Relaxed structures from a DFT study of the reaction O-H* + Si(nPr)(OMe)3 → O-Si(nPr)(OMe)2* + MeOH (first ligand exchange) on α-cristobalite SiO2(101) with 4.9 single silanols per nm²

They can include metastable forms and reference structures, such as a clean host or a free molecule. Learned potentials proposed many of the starting structures, and made any amorphous part.

A slab (C6H32O67Si33), relaxed in r2SCAN+rVV10 with the first 40 atoms held:
138
Lattice="12.8567 0 0 -2.0524 12.6918 0 0 0 27.5" pbc="T T F"
H 7.08 2.814 6
H 3.353 5.987 6
H -0.375 9.16 6
H 8.755 12.333 6
H 1.73 0.184 6.474
H 10.859 3.357 6.474
H 7.132 6.53 6.474
H 3.405 9.703 6.474
O 5.86 1.102 7.332
O 2.133 4.275 7.332
O 11.262 7.448 7.332
O 7.535 10.621 7.332
Si 6.589 2.542 7.355
Si 2.862 5.715 7.355
Si -0.866 8.888 7.355
Si 8.264 12.061 7.355
Si 2.254 0.295 7.843
O 9.267 0.518 7.773
Si 11.383 3.467 7.843
O 5.539 3.691 7.773
Si 7.656 6.64 7.843
O 1.812 6.864 7.773
Si 3.929 9.813 7.843
O 10.941 10.037 7.773
O 0 2.816 7.898
O 9.129 5.989 7.898
O 5.402 9.162 7.898
O 1.675 12.335 7.898
Si 5.232 0.017 8.345
O 2.383 1.84 8.29
Si 1.505 3.19 8.345
O 11.512 5.013 8.29
Si 10.634 6.363 8.345
O 7.785 8.186 8.29
Si 6.907 9.536 8.345
O 4.058 11.358 8.29
O 7.806 2.577 8.414
O 4.078 5.75 8.414
O 0.351 8.923 8.414
O 9.481 12.096 8.414
Si 9.111 1.722 8.848
Si 10.772 11.237 8.847
O 10.408 2.682 8.862
Si 5.378 4.891 8.852
O 6.679 5.848 8.864
Si 1.65 8.065 8.854
O 2.953 9.019 8.865
O -0.774 12.185 8.867
O 5.252 0.628 9.845
O 1.534 3.839 9.817
O 10.677 7.014 9.819
O 6.915 10.162 9.832
O 8.963 1.148 10.348
O 5.199 4.302 10.348
O 10.492 10.664 10.328
O 1.458 7.492 10.354
O 0.158 2.117 11.241
O 9.209 5.345 11.201
Si 4.615 0.375 11.31
Si 0.895 3.559 11.264
Si 10.005 6.754 11.254
O 5.486 8.534 11.318
Si 6.285 9.944 11.3
O 1.778 11.65 11.276
O -0.157 4.736 11.613
O 8.985 7.951 11.602
O 3.608 1.588 11.672
O 5.3 11.17 11.652
Si 11.06 10.817 11.833
Si 9.462 1.383 11.871
Si 5.694 4.516 11.875
Si 1.939 7.671 11.891
O -0.333 10.15 11.883
O 10.925 0.76 12.143
O 7.17 3.907 12.117
O 3.412 7.055 12.114
O 9.584 2.954 12.23
O 5.804 6.084 12.238
Si 8.713 4.305 12.345
O 2.043 9.228 12.315
Si 1.156 10.583 12.329
O -1.631 12.37 12.25
O 5.772 0.377 12.446
Si 12.487 1.079 12.377
O 2.069 3.613 12.369
O 11.16 6.741 12.388
Si 4.95 7.447 12.396
O 7.472 9.952 12.397
Si -0.38 5.873 12.744
O 8.391 0.652 12.824
Si 3.375 2.749 12.781
O 4.667 3.728 12.846
O 0.895 6.863 12.833
Si 8.772 9.066 12.758
O 10.061 10.041 12.844
Si 5.105 12.3 12.801
O -0.11 1.745 13.845
O 8.929 4.997 13.81
O 1.093 11.236 13.801
O 5.09 8.037 13.905
H 0.811 1.728 14.149
H 9.839 4.97 14.14
O 2.979 2.146 14.228
O -0.729 5.161 14.171
H 5.98 8.277 14.192
O 8.44 8.334 14.174
H -0.359 4.283 14.318
H 8.7 7.409 14.255
O 5.068 11.676 14.287
H 1.821 11.103 14.435
H 3.584 1.572 14.736
H 4.24 11.343 14.672
H 5.616 2.625 15.281
H 6.743 1.251 15.376
H 3.46 9.017 15.478
H -0.185 12.326 15.558
O 2.894 10.971 15.771
O 4.752 0.859 15.862
C 5.89 1.738 15.851
H 1.857 9.225 16.231
C 2.884 9.594 16.2
H 12.477 0.199 16.457
H 1.937 1.1 16.511
C 1.777 0.02 16.577
Si 2.536 12.228 16.816
H 6.149 2.03 16.87
H 5.304 11.782 16.886
H 10.982 11.358 17.129
C -1.678 12.432 17.099
H 3.338 9.502 17.188
C 0.817 12.102 17.472
H 0.601 11.04 17.646
C 5.005 11.986 17.917
O 3.598 12.2 18.041
H 0.245 0.131 18.112
H 7.585 0.183 18.268
H 5.287 11.139 18.544
H 0.795 12.569 18.463

A slab (C6H32O67Si33), relaxed in r2SCAN+rVV10 with the first 40 atoms held:
138
Lattice="12.8567 0 0 -2.0524 12.6918 0 0 0 27.5" pbc="T T F"
H 7.08 2.814 6
H 3.353 5.987 6
H -0.375 9.16 6
H 8.755 12.333 6
H 1.73 0.184 6.474
H 10.859 3.357 6.474
H 7.132 6.53 6.474
H 3.405 9.703 6.474
O 5.86 1.102 7.332
O 2.133 4.275 7.332
O 11.262 7.448 7.332
O 7.535 10.621 7.332
Si 6.589 2.542 7.355
Si 2.862 5.715 7.355
Si -0.866 8.888 7.355
Si 8.264 12.061 7.355
Si 2.254 0.295 7.843
O 9.267 0.518 7.773
Si 11.383 3.467 7.843
O 5.539 3.691 7.773
Si 7.656 6.64 7.843
O 1.812 6.864 7.773
Si 3.929 9.813 7.843
O 10.941 10.037 7.773
O 0 2.816 7.898
O 9.129 5.989 7.898
O 5.402 9.162 7.898
O 1.675 12.335 7.898
Si 5.232 0.017 8.345
O 2.383 1.84 8.29
Si 1.505 3.19 8.345
O 11.512 5.013 8.29
Si 10.634 6.363 8.345
O 7.785 8.186 8.29
Si 6.907 9.536 8.345
O 4.058 11.358 8.29
O 7.806 2.577 8.414
O 4.078 5.75 8.414
O 0.351 8.923 8.414
O 9.481 12.096 8.414
Si 1.651 8.067 8.846
Si 10.776 11.236 8.847
Si 9.107 1.719 8.853
O 10.408 2.675 8.863
Si 5.379 4.893 8.854
O 6.681 5.848 8.864
O 2.953 9.022 8.864
O -0.775 12.189 8.865
O 5.267 0.62 9.841
O 1.476 3.819 9.84
O 10.687 7.024 9.807
O 6.934 10.174 9.827
O 1.462 7.485 10.34
O 10.543 10.638 10.327
O 8.923 1.153 10.353
O 5.198 4.33 10.36
O 9.272 5.297 11.182
Si 10.02 6.733 11.235
O 5.489 8.506 11.239
Si 4.631 0.397 11.305
O 0.168 2.114 11.338
Si 0.892 3.562 11.326
Si 6.281 9.921 11.276
O 1.728 11.711 11.316
O 3.651 1.638 11.624
O 8.95 7.897 11.56
O 5.275 11.126 11.638
O -0.152 4.725 11.755
Si 11.067 10.794 11.847
Si 9.435 1.346 11.879
Si 5.706 4.535 11.887
Si 1.956 7.704 11.863
O -0.319 10.147 11.997
O 10.897 0.702 12.084
O 7.187 3.932 12.098
O 3.421 7.069 12.097
O 9.566 2.91 12.27
Si 8.737 4.287 12.336
O 5.818 6.101 12.274
O 2.088 9.265 12.253
O -1.659 12.343 12.271
O 5.791 0.381 12.429
Si 12.439 1.044 12.415
O 2.106 3.624 12.391
O 11.176 6.779 12.357
Si 4.958 7.463 12.362
O 7.448 9.895 12.398
Si 1.189 10.608 12.368
Si 8.757 9.005 12.724
O 8.381 0.593 12.838
Si 3.412 2.754 12.771
Si -0.362 5.943 12.801
O 0.91 6.942 12.824
O 10.04 9.986 12.811
Si 5.089 12.252 12.796
O 4.684 3.751 12.862
O 8.958 5.026 13.784
O 5.104 8.149 13.837
O 1.324 11.256 13.849
O 12.564 1.63 13.918
H 9.848 4.928 14.15
H 8.631 7.273 14.107
O 8.466 8.226 14.131
H 0.587 1.863 14.236
O 3.075 2.04 14.193
H 6.006 8.25 14.168
H 3.448 1.165 14.349
O -0.638 5.37 14.293
H 4.608 10.687 14.299
O 4.992 11.568 14.259
H 1.184 10.607 14.567
H -1.552 10.438 14.834
H 2.758 8.483 14.892
H 9.05 11.614 14.871
H -0.68 6.088 14.956
H 1.73 7.176 15.503
O 0.9 9.09 15.517
C 2.027 8.216 15.654
C -1.521 10.408 15.927
C 9.111 11.626 15.963
O -1.084 7.469 16.053
H 9.727 7.174 16.243
H 9.385 9.51 16.174
H -0.993 11.319 16.237
H 9.591 12.565 16.246
Si -0.477 8.973 16.405
H 8.091 11.631 16.352
C 9.901 10.426 16.473
H 2.485 8.334 16.639
H 10.768 5.848 16.822
C 10.653 6.932 16.767
H 9.926 10.432 17.567
H 10.601 7.334 17.782
O -0.21 9.026 18.013
H 0.377 7.036 18.282
C 0.366 7.998 18.804
H 1.391 8.266 19.07
H -0.216 7.893 19.721

A slab (C6H32O67Si33), relaxed in r2SCAN+rVV10 with the first 40 atoms held:
138
Lattice="12.8567 0 0 -2.0524 12.6918 0 0 0 27.5" pbc="T T F"
H 7.08 2.814 6
H 3.353 5.987 6
H -0.375 9.16 6
H 8.755 12.333 6
H 1.73 0.184 6.474
H 10.859 3.357 6.474
H 7.132 6.53 6.474
H 3.405 9.703 6.474
O 5.86 1.102 7.332
O 2.133 4.275 7.332
O 11.262 7.448 7.332
O 7.535 10.621 7.332
Si 6.589 2.542 7.355
Si 2.862 5.715 7.355
Si -0.866 8.888 7.355
Si 8.264 12.061 7.355
Si 2.254 0.294 7.843
O 9.266 0.518 7.774
Si 11.383 3.467 7.843
O 5.539 3.691 7.774
Si 7.656 6.64 7.843
O 1.812 6.864 7.774
Si 3.929 9.813 7.843
O 10.942 10.037 7.774
O 0 2.816 7.898
O 9.129 5.989 7.898
O 5.402 9.162 7.898
O 1.675 12.335 7.898
Si 5.232 0.017 8.345
O 2.383 1.84 8.29
Si 1.505 3.19 8.345
O 11.512 5.013 8.29
Si 10.634 6.363 8.345
O 7.785 8.186 8.29
Si 6.907 9.536 8.345
O 4.058 11.358 8.29
O 7.806 2.577 8.414
O 4.078 5.75 8.414
O 0.351 8.923 8.414
O 9.48 12.096 8.414
Si 9.111 1.721 8.848
Si 10.772 11.237 8.847
O 10.408 2.681 8.862
Si 5.378 4.892 8.852
O 6.679 5.849 8.864
Si 1.65 8.066 8.854
O 2.954 9.019 8.865
O -0.774 12.185 8.867
O 5.249 0.625 9.847
O 1.535 3.839 9.818
O 10.675 7.016 9.817
O 6.92 10.162 9.832
O 8.961 1.148 10.349
O 5.203 4.306 10.349
O 10.496 10.66 10.327
O 1.456 7.496 10.355
O 0.151 2.126 11.243
O 9.205 5.353 11.206
Si 4.615 0.383 11.314
Si 0.892 3.565 11.265
Si 10.002 6.761 11.253
O 5.479 8.546 11.32
Si 6.284 9.952 11.297
O 1.776 11.66 11.299
O -0.155 4.745 11.612
O 8.984 7.959 11.602
O 5.304 11.186 11.635
O 3.614 1.602 11.669
Si 11.061 10.82 11.832
Si 9.462 1.387 11.87
Si 5.696 4.528 11.876
Si 1.938 7.678 11.891
O -0.332 10.153 11.892
O 10.923 0.762 12.143
O 7.169 3.916 12.128
O 3.41 7.058 12.109
O 9.583 2.958 12.225
O 5.806 6.097 12.234
O -1.629 12.375 12.239
Si 8.714 4.31 12.348
O 2.046 9.234 12.316
Si 1.154 10.586 12.346
O 5.776 0.388 12.447
Si 12.486 1.081 12.376
O 2.064 3.614 12.374
O 11.159 6.75 12.385
Si 4.946 7.455 12.397
O 7.469 9.959 12.398
Si -0.381 5.882 12.743
O 8.393 0.658 12.826
Si 3.377 2.76 12.781
O 4.664 3.745 12.846
O 0.895 6.871 12.835
Si 8.77 9.075 12.759
O 10.058 10.05 12.843
Si 5.108 12.305 12.793
O -0.11 1.737 13.846
O 8.938 4.996 13.815
O 1.076 11.224 13.824
O 5.078 8.044 13.906
H 9.851 4.976 14.136
H 0.809 1.71 14.153
O 2.999 2.151 14.23
O -0.738 5.171 14.168
H 5.963 8.296 14.196
O 8.439 8.344 14.175
H -0.351 4.304 14.331
H 8.7 7.42 14.26
O 5.07 11.659 14.27
H 1.813 11.147 14.456
H 3.637 1.615 14.742
H 4.234 11.357 14.662
H 5.758 2.613 15.037
H 6.871 1.262 15.345
H 3.411 9.077 15.536
C 6.008 1.808 15.727
O 4.863 0.942 15.816
O 2.903 11.051 15.795
H -0.142 12.084 15.812
H 1.845 9.346 16.345
C 2.878 9.687 16.264
H 2.03 1.036 16.394
C 1.901 0 16.722
H 6.237 2.23 16.707
H 5.444 11.745 16.746
H 12.593 0.137 16.754
Si 2.683 12.349 16.827
H 3.37 9.611 17.235
C -1.498 12.545 17.418
C 1.026 12.305 17.631
H -1.665 11.512 17.731
C 5.228 12.077 17.764
H 7.839 0.301 17.962
H 0.871 11.296 18.033
O 3.835 12.324 17.966
H 0.502 0.483 18.31
H 3.11 0.273 18.506
H 5.547 11.309 18.469

A slab (H16O64Si32), relaxed in r2SCAN+rVV10 with the first 40 atoms held:
112
Lattice="12.8567 0 0 -2.0524 12.6918 0 0 0 27.5" pbc="T T F"
H 7.08 2.814 6
H 3.353 5.987 6
H -0.375 9.16 6
H 8.755 12.333 6
H 1.73 0.184 6.474
H 10.859 3.357 6.474
H 7.132 6.53 6.474
H 3.405 9.703 6.474
O 5.86 1.102 7.332
O 2.133 4.275 7.332
O 11.262 7.448 7.332
O 7.535 10.621 7.332
Si 6.589 2.542 7.355
Si 2.862 5.715 7.355
Si -0.866 8.888 7.355
Si 8.264 12.061 7.355
Si 2.254 0.294 7.843
O 9.266 0.518 7.774
Si 11.383 3.467 7.843
O 5.539 3.691 7.774
Si 7.656 6.64 7.843
O 1.812 6.864 7.774
Si 3.929 9.813 7.843
O 10.942 10.037 7.774
O 0 2.816 7.898
O 9.129 5.989 7.898
O 5.402 9.162 7.898
O 1.675 12.335 7.898
Si 5.232 0.017 8.345
O 2.383 1.84 8.29
Si 1.505 3.19 8.345
O 11.512 5.013 8.29
Si 10.634 6.363 8.345
O 7.785 8.186 8.29
Si 6.907 9.536 8.345
O 4.058 11.358 8.29
O 7.806 2.577 8.414
O 4.078 5.75 8.414
O 0.351 8.923 8.414
O 9.48 12.096 8.414
Si 1.645 8.064 8.849
Si 9.105 1.72 8.855
O 10.408 2.674 8.864
Si 5.377 4.893 8.855
O 6.68 5.847 8.865
O 2.954 9.014 8.866
Si 10.782 11.239 8.853
O -0.774 12.196 8.863
O 5.261 0.656 9.824
O 1.539 3.835 9.82
O 10.652 7.005 9.823
O 6.933 10.141 9.841
O 1.398 7.49 10.338
O 8.915 1.157 10.359
O 5.177 4.34 10.362
O 10.607 10.674 10.355
O 0.077 2.156 11.207
O 9.198 5.34 11.234
O 1.796 11.641 11.232
Si 4.601 0.384 11.266
Si 0.862 3.572 11.254
Si 9.987 6.757 11.267
O 5.47 8.511 11.303
Si 6.292 9.91 11.301
O 3.561 1.572 11.606
O -0.163 4.77 11.591
O 8.976 7.963 11.615
O 5.286 11.135 11.619
Si 9.393 1.366 11.894
Si 5.643 4.517 11.904
Si 1.905 7.66 11.863
Si 11.084 10.887 11.89
O 3.374 7.01 12.008
O 10.868 0.76 12.13
O 7.124 3.925 12.126
O -0.299 10.278 12.136
O 9.501 2.931 12.279
O 5.731 6.072 12.348
O 2.054 9.216 12.274
O -1.657 12.454 12.27
O 5.761 0.419 12.392
Si 12.415 1.136 12.363
O 2.019 3.577 12.385
Si 8.668 4.31 12.375
O 11.154 6.758 12.386
Si 4.885 7.447 12.369
O 7.446 9.914 12.43
Si 1.255 10.616 12.376
Si 3.331 2.702 12.745
Si -0.395 5.882 12.748
O 8.349 0.578 12.845
O 4.605 3.694 12.836
O 0.882 6.873 12.839
Si 8.792 9.076 12.787
O 10.029 10.115 12.83
Si 5.037 12.261 12.756
O -0.219 1.855 13.812
O 8.856 5.013 13.834
O 5.003 8.195 13.815
O 1.498 11.309 13.832
H 0.678 1.798 14.169
O 2.976 1.984 14.164
H 9.757 5.026 14.184
O -0.737 5.143 14.156
O 8.661 8.369 14.233
H 2.409 11.281 14.159
O 4.685 11.545 14.177
H 3.326 1.099 14.312
H -0.445 4.229 14.257
H 8.525 7.416 14.252
H 5.126 10.71 14.365
H 4.882 7.668 14.608

A slab (C5H28O66Si33), relaxed in r2SCAN+rVV10 with the first 40 atoms held:
132
Lattice="12.8567 0 0 -2.0524 12.6918 0 0 0 27.5" pbc="T T F"
H 7.08 2.814 6
H 3.353 5.987 6
H -0.375 9.16 6
H 8.755 12.333 6
H 1.73 0.184 6.474
H 10.859 3.357 6.474
H 7.132 6.53 6.474
H 3.405 9.703 6.474
O 5.86 1.102 7.332
O 2.133 4.275 7.332
O 11.262 7.448 7.332
O 7.535 10.621 7.332
Si 6.589 2.542 7.355
Si 2.862 5.715 7.355
Si -0.866 8.888 7.355
Si 8.264 12.061 7.355
Si 2.254 0.295 7.843
O 9.267 0.518 7.773
Si 11.383 3.467 7.843
O 5.539 3.691 7.773
Si 7.656 6.64 7.843
O 1.812 6.864 7.773
Si 3.929 9.813 7.843
O 10.941 10.037 7.773
O 0 2.816 7.898
O 9.129 5.989 7.898
O 5.402 9.162 7.898
O 1.675 12.335 7.898
Si 5.232 0.017 8.345
O 2.383 1.84 8.29
Si 1.505 3.19 8.345
O 11.512 5.013 8.29
Si 10.634 6.363 8.345
O 7.785 8.186 8.29
Si 6.907 9.536 8.345
O 4.058 11.358 8.29
O 7.806 2.577 8.414
O 4.078 5.75 8.414
O 0.351 8.923 8.414
O 9.481 12.096 8.414
Si 10.773 11.238 8.845
Si 9.11 1.722 8.851
O 10.408 2.68 8.862
Si 5.377 4.89 8.852
O 6.68 5.847 8.864
Si 1.65 8.065 8.853
O 2.952 9.021 8.865
O -0.773 12.184 8.868
O 5.249 0.622 9.847
O 1.532 3.839 9.817
O 10.685 7.011 9.819
O 6.917 10.169 9.83
O 5.188 4.297 10.343
O 10.495 10.663 10.327
O 8.957 1.157 10.355
O 1.464 7.499 10.358
O 0.17 2.104 11.235
O 9.23 5.319 11.189
Si 4.624 0.373 11.316
Si 0.897 3.552 11.265
Si 10.012 6.735 11.25
O 5.48 8.516 11.269
Si 6.276 9.929 11.289
O 1.768 11.654 11.29
O -0.162 4.72 11.623
O 8.98 7.924 11.593
O 3.615 1.582 11.679
O 5.284 11.141 11.662
Si 11.042 10.813 11.837
Si 9.449 1.373 11.885
Si 5.688 4.509 11.869
Si 1.938 7.67 11.897
O -0.348 10.145 11.91
O 10.922 0.761 12.138
O 7.167 3.904 12.093
O 3.414 7.074 12.134
O 5.802 6.078 12.223
O 9.568 2.94 12.267
Si 8.706 4.299 12.34
O 2.015 9.225 12.342
Si 1.143 10.585 12.329
O -1.645 12.361 12.27
O 5.781 0.36 12.443
Si 12.481 1.08 12.377
O 2.072 3.611 12.369
O 11.165 6.735 12.386
Si 4.964 7.449 12.378
O 7.457 9.913 12.395
Si 8.762 9.036 12.75
O 8.391 0.617 12.829
Si 3.376 2.745 12.787
O 4.663 3.728 12.846
Si -0.38 5.862 12.751
O 0.9 6.849 12.833
O 10.041 10.026 12.836
Si 5.101 12.269 12.822
O -0.114 1.76 13.837
O 8.902 5.031 13.791
O 1.12 11.253 13.796
O 5.153 8.065 13.868
H 0.813 1.784 14.124
H 6.054 8.274 14.145
O 2.973 2.129 14.227
H 9.797 4.979 14.156
O -0.724 5.162 14.182
H 8.647 7.344 14.202
O 8.461 8.291 14.166
H -0.38 4.273 14.324
O 5.064 11.649 14.305
H 3.51 1.416 14.637
H 0.019 8.828 14.616
H 4.361 11.05 14.607
H 2.482 8.376 14.997
H 11.214 8.411 15.004
H -1.368 10.885 15.04
Si 1.632 11.308 15.33
C -0.735 8.863 15.408
O 4.272 0.144 15.482
O 2.932 10.335 15.553
C 2.862 8.936 15.852
C -1.002 10.286 15.878
H 3.869 8.593 16.069
H -0.381 8.232 16.228
H 6.141 0.181 16.373
C 5.135 0.562 16.545
H 5.151 1.651 16.546
C 0.228 10.971 16.498
H 11.046 10.274 16.615
H 2.216 8.764 16.716
H -0.067 11.943 16.912
H 0.589 10.386 17.351
H 4.764 0.212 17.513

A slab (C5H28O66Si33), relaxed in r2SCAN+rVV10 with the first 40 atoms held:
132
Lattice="12.8567 0 0 -2.0524 12.6918 0 0 0 27.5" pbc="T T F"
H 7.08 2.814 6
H 3.353 5.987 6
H -0.375 9.16 6
H 8.755 12.333 6
H 1.73 0.184 6.474
H 10.859 3.357 6.474
H 7.132 6.53 6.474
H 3.405 9.703 6.474
O 5.86 1.102 7.332
O 2.133 4.275 7.332
O 11.262 7.448 7.332
O 7.535 10.621 7.332
Si 6.589 2.542 7.355
Si 2.862 5.715 7.355
Si -0.866 8.888 7.355
Si 8.264 12.061 7.355
Si 2.254 0.295 7.843
O 9.267 0.518 7.773
Si 11.383 3.467 7.843
O 5.539 3.691 7.773
Si 7.656 6.64 7.843
O 1.812 6.864 7.773
Si 3.929 9.813 7.843
O 10.941 10.037 7.773
O 0 2.816 7.898
O 9.129 5.989 7.898
O 5.402 9.162 7.898
O 1.675 12.335 7.898
Si 5.232 0.017 8.345
O 2.383 1.84 8.29
Si 1.505 3.19 8.345
O 11.512 5.013 8.29
Si 10.634 6.363 8.345
O 7.785 8.186 8.29
Si 6.907 9.536 8.345
O 4.058 11.358 8.29
O 7.806 2.577 8.414
O 4.078 5.75 8.414
O 0.351 8.923 8.414
O 9.481 12.096 8.414
Si 10.772 11.238 8.845
Si 9.11 1.721 8.85
O 10.408 2.68 8.862
Si 5.377 4.889 8.853
O 6.679 5.846 8.864
Si 1.651 8.064 8.853
O 2.952 9.021 8.865
O -0.773 12.184 8.868
O 5.256 0.638 9.84
O 1.533 3.839 9.817
O 10.684 7.008 9.821
O 6.91 10.172 9.829
O 5.186 4.291 10.342
O 10.495 10.665 10.329
O 8.956 1.154 10.352
O 1.467 7.492 10.356
O 0.173 2.1 11.232
O 9.234 5.317 11.198
O 1.791 11.634 11.234
Si 4.627 0.364 11.302
Si 0.903 3.546 11.266
Si 10.017 6.732 11.256
O 5.509 8.502 11.281
Si 6.284 9.926 11.296
O -0.155 4.714 11.629
O 8.99 7.923 11.604
O 3.599 1.551 11.684
O 5.281 11.124 11.686
Si 11.053 10.815 11.834
Si 9.451 1.366 11.881
Si 5.689 4.489 11.87
Si 1.947 7.662 11.893
O -0.334 10.152 11.894
O 10.924 0.753 12.13
O 7.172 3.888 12.085
O 3.426 7.069 12.131
O 5.802 6.056 12.233
O 9.574 2.933 12.263
Si 8.708 4.289 12.342
O 2.027 9.219 12.33
Si 1.167 10.584 12.291
O -1.639 12.361 12.272
O 5.777 0.355 12.436
Si 12.482 1.078 12.374
O 2.081 3.6 12.366
O 11.175 6.732 12.39
Si 4.977 7.435 12.383
O 7.481 9.933 12.384
O 8.392 0.612 12.824
Si 3.375 2.719 12.789
O 4.67 3.693 12.842
Si -0.37 5.858 12.753
O 0.91 6.846 12.834
Si 8.773 9.044 12.753
O 10.067 10.017 12.843
Si 5.098 12.269 12.829
O 1.186 11.292 13.737
O -0.122 1.764 13.833
O 8.901 5.012 13.797
O 5.166 8.045 13.875
H 0.804 1.789 14.123
O 2.953 2.118 14.23
H 9.792 4.949 14.166
O -0.71 5.163 14.189
H 8.679 7.383 14.244
H 6.069 8.242 14.153
O 8.436 8.314 14.169
H -0.371 4.272 14.328
O 5.042 11.684 14.324
H -0.704 9.339 14.48
H 4.321 11.109 14.634
H 3.406 1.366 14.663
H 2.868 8.32 15.186
Si 1.531 11.176 15.314
H 0.464 8.393 15.368
C -0.368 9.094 15.491
O 2.94 10.368 15.544
O 3.892 0.044 15.728
H 11.061 7.482 15.721
C 3.085 9.018 15.994
C 11.356 8.4 16.235
C 0.114 10.379 16.192
H -0.711 11.101 16.237
H 4.119 8.88 16.298
H 10.478 9.045 16.301
H 5.827 0.195 16.467
C 4.805 0.442 16.756
H 2.425 8.823 16.842
H 4.71 1.52 16.877
H -1.197 8.131 17.249
H 0.379 10.164 17.234
H 2.511 12.648 17.704

A slab (C5H28O66Si33), relaxed in r2SCAN+rVV10 with the first 40 atoms held:
132
Lattice="12.8567 0 0 -2.0524 12.6918 0 0 0 27.5" pbc="T T F"
H 7.08 2.814 6
H 3.353 5.987 6
H -0.375 9.16 6
H 8.755 12.333 6
H 1.73 0.184 6.474
H 10.859 3.357 6.474
H 7.132 6.53 6.474
H 3.405 9.703 6.474
O 5.86 1.102 7.332
O 2.133 4.275 7.332
O 11.262 7.448 7.332
O 7.535 10.621 7.332
Si 6.589 2.542 7.355
Si 2.862 5.715 7.355
Si -0.866 8.888 7.355
Si 8.264 12.061 7.355
Si 2.254 0.295 7.843
O 9.267 0.518 7.773
Si 11.383 3.467 7.843
O 5.539 3.691 7.773
Si 7.656 6.64 7.843
O 1.812 6.864 7.773
Si 3.929 9.813 7.843
O 10.941 10.037 7.773
O 0 2.816 7.898
O 9.129 5.989 7.898
O 5.402 9.162 7.898
O 1.675 12.335 7.898
Si 5.232 0.017 8.345
O 2.383 1.84 8.29
Si 1.505 3.19 8.345
O 11.512 5.013 8.29
Si 10.634 6.363 8.345
O 7.785 8.186 8.29
Si 6.907 9.536 8.345
O 4.058 11.358 8.29
O 7.806 2.577 8.414
O 4.078 5.75 8.414
O 0.351 8.923 8.414
O 9.481 12.096 8.414
Si 9.11 1.722 8.849
Si 1.642 8.064 8.842
Si 10.776 11.238 8.845
O 10.409 2.679 8.862
Si 5.377 4.893 8.86
O 6.681 5.846 8.864
O 2.952 9.012 8.87
O -0.771 12.186 8.867
O 5.274 0.635 9.839
O 1.561 3.836 9.818
O 10.686 7.006 9.822
O 6.912 10.131 9.85
O 8.961 1.147 10.349
O 1.357 7.478 10.319
O 10.534 10.663 10.332
O 5.192 4.343 10.371
O 0.231 2.048 11.191
O 9.282 5.288 11.205
O 1.901 11.554 11.227
Si 4.684 0.312 11.306
Si 0.946 3.498 11.263
Si 10.056 6.707 11.27
Si 6.35 9.862 11.342
O 5.567 8.442 11.351
O -0.131 4.638 11.647
O 3.62 1.458 11.714
O 9.031 7.884 11.656
O 3.423 6.943 11.834
Si 1.944 7.573 11.816
Si -1.734 10.799 11.828
O 5.335 11.049 11.756
Si 9.493 1.348 11.867
Si 5.699 4.481 11.907
O -0.26 10.134 11.873
O 10.971 0.733 12.079
O 7.193 3.895 12.07
Si 12.526 1.049 12.345
O 9.596 2.91 12.268
Si 8.733 4.27 12.345
O 2.091 9.117 12.301
Si 1.256 10.502 12.267
O -1.574 12.343 12.276
O 5.851 0.328 12.421
O 2.121 3.528 12.369
O 5.767 6.022 12.4
O 11.238 6.691 12.378
Si 4.889 7.376 12.368
O 7.561 9.881 12.41
O 8.463 0.575 12.825
Si 3.409 2.645 12.799
O 4.708 3.609 12.844
Si -0.332 5.795 12.758
O 0.969 6.759 12.82
Si 8.87 9.019 12.805
O 10.152 10.009 12.843
Si 5.165 12.245 12.843
O 1.318 11.186 13.727
O -0.104 1.762 13.797
O 8.892 4.979 13.806
O 4.811 7.984 13.873
H 4.175 8.696 14.018
H 0.811 1.758 14.119
H 9.787 4.997 14.169
O -0.668 5.111 14.199
O 2.999 2.047 14.25
H -0.392 4.193 14.306
H 8.467 7.42 14.298
O 8.741 8.342 14.268
O 5.088 11.716 14.362
H -0.334 8.989 14.528
H 4.381 11.105 14.631
H 3.461 1.29 14.652
Si 1.682 11.03 15.288
O 3.085 10.143 15.355
H 0.83 8.179 15.549
C -0.047 8.835 15.574
O 1.967 12.579 15.751
H 11.453 7.169 15.852
C 0.324 10.189 16.207
H -0.549 10.852 16.2
C -1.189 8.139 16.302
H 10.756 8.737 16.252
H 4.494 9.008 16.315
H 5.946 0.011 16.522
C 3.55 9.495 16.551
C 4.926 0.306 16.773
H 4.877 1.392 16.83
H 2.83 8.744 16.879
H 0.586 10.054 17.263
H -0.941 7.976 17.354
H 3.714 10.222 17.35
H 2.587 12.584 17.744
